Relaxed structures: Cmce KO(010) on Fm-3m MgO(100)

1 cell of KO(010) on 5 of MgO(100), with [100] along [01-3]; the film is strained by +3.0% and −0.7% in the plane and −1.1% along its normal. The learned potential PET-MAD placed the film on the substrate, for up to three pairs of terminations. DFT then relaxed up to 6 Å on each side of the interface, with the rest of the substrate held and the rest of the film rigid, and the same atoms of each slab alone.

The strained slab of Cmce KO(010) alone (24 K and 24 O atoms), relaxed in r2SCAN+rVV10:
48
Lattice="2.9591 5.9181 0 -5.9181 2.9591 0 0 0 32" pbc="T T F"
K -1.718 4.264 6.603
K -1.262 7.731 6.608
O -4.323 4.408 6.823
O 0.423 5.738 6.824
O -3.8 3.869 8.13
O -0.321 5.829 8.131
K -0.581 0.667 8.395
K 1.101 3.524 8.394
K -3.442 2.009 9.828
K -2.027 5 9.821
O -0.847 2.608 10.199
O -3.102 7.438 10.199
O -1.615 3.015 11.432
O -2.327 7.044 11.432
K -0.493 0.591 11.9
K 0.987 3.549 11.896
K -3.452 2.071 13.14
K -1.972 5.029 13.143
O -4.575 4.495 13.609
O 0.631 5.562 13.609
O -3.806 4.085 14.848
O -0.135 5.974 14.848
K -0.492 0.59 15.312
K 0.986 3.55 15.316
K -3.451 2.07 16.559
K -1.973 5.03 16.556
O -0.848 2.603 17.025
O -3.095 7.454 17.025
O -1.615 3.015 18.264
O -2.327 7.044 18.264
K -0.493 0.591 18.732
K 0.987 3.549 18.728
K -3.452 2.071 19.972
K -1.972 5.029 19.975
O -4.575 4.495 20.441
O 0.631 5.562 20.441
O -3.803 4.095 21.676
O -0.137 5.963 21.679
K -0.491 0.592 22.046
K 0.99 3.55 22.053
K -3.449 2.074 23.475
K -1.97 5.032 23.475
O -0.756 2.565 23.766
O -3.189 7.486 23.77
O -1.482 2.937 25.046
O -2.455 7.123 25.049
K -0.495 0.592 25.373
K 0.991 3.549 25.37
